Relaxed structures from a DFT study of a free-standing (0001) film of 5 cation layers cut from α (corundum, R-3c) Ga2O3; indexed on a 5.0 × 5.0 × 13.4 Å cell, bare

They can include metastable forms, forms that only their symmetry keeps from distorting, and reference structures, such as a clean host or a free molecule. Many lattices were held, and may come from another functional. Learned potentials proposed many of the starting structures, and made any amorphous part.

A film (10 Ga and 15 O atoms), relaxed in r2SCAN+rVV10:
25
Lattice="4.9907 0 0 2.4954 4.3221 0 0 0 23.2" pbc="T T F"
Ga 2.497 4.32 7.012
O 1.776 0.061 7.104
O 4.051 1.503 7.104
O 1.664 2.752 7.104
Ga 4.992 2.88 7.997
Ga 2.497 1.439 8.345
O 5.768 1.546 9.346
O 3.449 2.876 9.346
O 5.76 4.219 9.346
Ga 2.497 4.321 10.208
Ga 4.992 2.881 10.77
O 1.519 0 11.6
O 4.234 1.314 11.6
O 1.738 3.008 11.6
Ga 2.497 1.441 12.43
Ga 0.002 0 12.992
O 3.266 0.103 13.854
O 0.954 1.445 13.854
O 3.273 2.776 13.854
Ga 4.994 2.882 14.854
Ga 2.499 1.442 15.204
O 4.161 1.569 16.096
O 6.547 2.818 16.096
O 4.273 4.26 16.096
Ga 0.003 0.001 16.188
